Relaxed structures: Pnma MoO3(100) on Fm-3m GeTe(100)

5 cells of MoO3(100) on 4 of GeTe(100), with [012] along [011]; the film is strained by +2.0% and −3.6% in the plane and +0.4% along its normal. The learned potential PET-MAD placed the film on the substrate, for up to three pairs of terminations. DFT then relaxed up to 6 Å on each side of the interface, with the rest of the substrate held and the rest of the film rigid, and the same atoms of each slab alone.

The strained slab of Pnma MoO3(100) alone (30 Mo and 90 O atoms), relaxed in r2SCAN+rVV10:
120
Lattice="8.4071 0 0 0 8.4071 0 0 0 33.6" pbc="T T F"
O 6.759 1.662 6.897
O 1.714 3.343 6.896
O 5.078 5.024 6.897
O 0.033 6.706 6.896
O 3.396 8.388 6.897
Mo 3.467 0.018 8.558
Mo 6.83 1.699 8.558
Mo 1.786 3.381 8.557
Mo 5.149 5.062 8.558
Mo 0.104 6.743 8.557
O 5.051 0.767 8.859
O 0.008 2.447 8.857
O 3.371 4.129 8.859
O 6.733 5.811 8.858
O 1.689 7.491 8.858
O 2.464 1.588 9.051
O 5.826 3.269 9.051
O 0.783 4.951 9.051
O 4.145 6.632 9.051
O 7.508 8.313 9.051
O 6.682 1.603 10.982
O 1.637 3.284 10.983
O 4.999 4.965 10.983
O 8.363 6.647 10.983
O 3.319 8.328 10.983
O 0.732 0.746 11.172
O 4.094 2.428 11.171
O 7.457 4.109 11.172
O 2.413 5.791 11.172
O 5.776 7.472 11.172
Mo 2.317 1.482 11.473
Mo 5.68 3.163 11.473
Mo 0.635 4.845 11.473
Mo 3.998 6.526 11.473
Mo 7.361 8.208 11.473
O 2.392 1.524 13.139
O 5.755 3.206 13.139
O 0.711 4.887 13.139
O 4.073 6.568 13.139
O 7.436 8.25 13.139
O 4.911 0.686 13.733
O 8.274 2.368 13.733
O 3.23 4.049 13.733
O 6.593 5.731 13.733
O 1.548 7.412 13.733
Mo 4.83 0.65 15.401
Mo 8.193 2.332 15.401
Mo 3.148 4.013 15.401
Mo 6.511 5.695 15.401
Mo 1.467 7.376 15.401
O 6.595 1.633 15.692
O 1.551 3.314 15.692
O 4.914 4.995 15.692
O 8.277 6.677 15.692
O 3.232 8.358 15.692
O 0.782 0.784 15.899
O 4.145 2.466 15.899
O 7.508 4.147 15.899
O 2.463 5.829 15.899
O 5.826 7.51 15.899
O 5.003 0.78 17.8
O 8.366 2.461 17.8
O 3.321 4.143 17.8
O 6.684 5.824 17.8
O 1.64 7.506 17.8
O 2.547 1.623 18.011
O 5.91 3.304 18.011
O 0.866 4.986 18.011
O 4.228 6.667 18.011
O 7.591 8.348 18.011
Mo 0.959 0.904 18.3
Mo 4.322 2.586 18.3
Mo 7.685 4.267 18.3
Mo 2.641 5.948 18.3
Mo 6.003 7.63 18.3
O 0.883 0.863 19.969
O 4.246 2.545 19.969
O 7.609 4.226 19.969
O 2.564 5.907 19.969
O 5.927 7.589 19.969
O 3.404 0.025 20.573
O 6.767 1.706 20.573
O 1.723 3.388 20.573
O 5.085 5.069 20.573
O 0.041 6.751 20.573
Mo 3.473 0.06 22.241
Mo 6.836 1.742 22.241
Mo 1.792 3.423 22.241
Mo 5.155 5.104 22.241
Mo 0.11 6.786 22.241
O 5.039 0.84 22.543
O 8.402 2.521 22.543
O 3.357 4.203 22.543
O 6.72 5.884 22.543
O 1.676 7.566 22.543
O 2.465 1.655 22.725
O 5.828 3.337 22.725
O 0.784 5.018 22.725
O 4.147 6.7 22.725
O 7.51 8.381 22.725
O 6.69 1.669 24.662
O 1.646 3.35 24.662
O 5.009 5.031 24.662
O 8.372 6.713 24.662
O 3.328 8.394 24.662
O 0.744 0.814 24.864
O 4.107 2.496 24.864
O 7.47 4.177 24.864
O 2.426 5.859 24.864
O 5.789 7.54 24.864
Mo 2.333 1.558 25.163
Mo 5.696 3.24 25.163
Mo 0.651 4.921 25.163
Mo 4.014 6.603 25.163
Mo 7.377 8.284 25.163
O 2.409 1.594 26.824
O 5.772 3.275 26.824
O 0.728 4.957 26.824
O 4.09 6.638 26.824
O 7.453 8.32 26.824
